Relaxed structures: P-3m1 Ag2F(01-11) on Fm-3m TiC(100)

2 cells of Ag2F(01-11) on 4 of TiC(100), with [2-1-10] along [011]; the film is strained by +3.0% and −2.4% in the plane and +0.6% along its normal. The learned potential PET-MAD placed the film on the substrate, for up to three pairs of terminations. DFT then relaxed up to 6 Å on each side of the interface, with the rest of the substrate held and the rest of the film rigid, and the same atoms of each slab alone.

The interface (20 Ag, 24 C, 10 F and 24 Ti atoms), relaxed in r2SCAN+rVV10:
78
Lattice="3.0589 0 0 0 12.2356 0 0 0 35.84" pbc="T T F"
C 3.058 0 6.561
C 3.058 3.059 6.561
C 3.058 6.118 6.561
C 3.058 9.177 6.561
Ti 1.528 1.53 6.662
Ti 1.528 4.589 6.662
Ti 1.528 7.648 6.662
Ti 1.528 10.707 6.662
C 1.528 1.529 8.734
C 1.528 4.588 8.734
C 1.528 7.647 8.734
C 1.528 10.706 8.734
Ti 3.058 0.002 8.751
Ti 3.058 3.061 8.751
Ti 3.058 6.12 8.751
Ti 3.058 9.178 8.751
C 3.059 -0.001 10.887
Ti 1.528 1.532 10.895
C 3.059 3.058 10.887
Ti 1.528 4.591 10.895
C 3.059 6.117 10.887
Ti 1.528 7.649 10.895
C 3.059 9.176 10.887
Ti 1.528 10.708 10.895
Ti 3.051 0 13.05
Ti 3.058 3.059 13.048
Ti 0.006 6.118 13.05
Ti 0 9.177 13.048
C 1.524 1.529 13.061
C 1.533 4.588 13.061
C 1.534 7.647 13.061
C 1.524 10.706 13.061
C 3.039 -0.001 15.229
Ti 1.514 1.515 15.2
C 3.057 3.058 15.214
Ti 1.542 4.601 15.199
C 0.019 6.117 15.229
Ti 1.544 7.633 15.199
C 0.001 9.176 15.214
Ti 1.516 10.719 15.199
Ti 3.054 3.059 17.268
Ti 0.004 9.176 17.267
C 1.488 1.537 17.389
C 1.565 4.577 17.389
Ti 0.05 6.116 17.385
C 1.571 7.654 17.389
C 1.493 10.694 17.389
Ti 3.008 12.233 17.385
F 0.352 6.097 19.499
F 2.707 12.215 19.5
Ag 0.991 1.867 19.704
Ag 2.121 4.218 19.725
Ag 2.068 7.986 19.705
Ag 0.935 10.335 19.726
Ag 2.357 1.039 22.036
F 2.184 5.29 21.986
Ag 0.706 7.157 22.036
F 0.878 11.409 21.987
Ag 0.726 3.361 22.071
Ag 2.336 9.479 22.07
Ag 0.768 0.068 24.361
Ag 2.294 2.435 24.435
F 0.766 4.311 24.402
Ag 2.297 6.186 24.361
Ag 0.764 8.553 24.435
F 2.296 10.428 24.402
F 2.301 3.328 26.733
Ag 0.764 5.247 26.716
F 0.771 9.445 26.733
Ag 2.293 11.365 26.716
Ag 0.764 1.477 26.788
Ag 2.293 7.595 26.788
Ag 2.287 4.381 29.044
Ag 0.758 10.499 29.044
Ag 2.288 0.642 29.111
Ag 0.758 6.76 29.111
F 0.772 2.515 29.328
F 2.301 8.633 29.328

The strained slab of P-3m1 Ag2F(01-11) alone (20 Ag and 10 F atoms), relaxed in r2SCAN+rVV10:
30
Lattice="3.0589 0 0 0 12.2356 0 0 0 23.04" pbc="T T F"
F 0.769 6.091 6.648
F 2.299 12.209 6.648
Ag 0.769 1.858 6.804
Ag 2.299 7.976 6.804
Ag 2.298 4.224 6.871
Ag 0.769 10.342 6.871
Ag 2.3 0.993 9.132
Ag 0.77 7.11 9.132
Ag 0.769 3.334 9.199
F 2.299 5.245 9.181
Ag 2.299 9.452 9.199
F 0.769 11.363 9.181
Ag 0.772 0.058 11.484
F 0.771 4.3 11.524
Ag 2.302 6.176 11.484
F 2.3 10.418 11.524
Ag 2.298 2.425 11.557
Ag 0.769 8.542 11.557
Ag 0.768 5.237 13.838
Ag 2.298 11.355 13.838
Ag 0.768 1.467 13.911
F 2.305 3.317 13.855
Ag 2.297 7.585 13.911
F 0.776 9.435 13.855
Ag 2.292 0.632 16.233
Ag 2.291 4.371 16.166
Ag 0.762 6.75 16.233
Ag 0.762 10.489 16.166
F 0.776 2.504 16.451
F 2.306 8.622 16.451
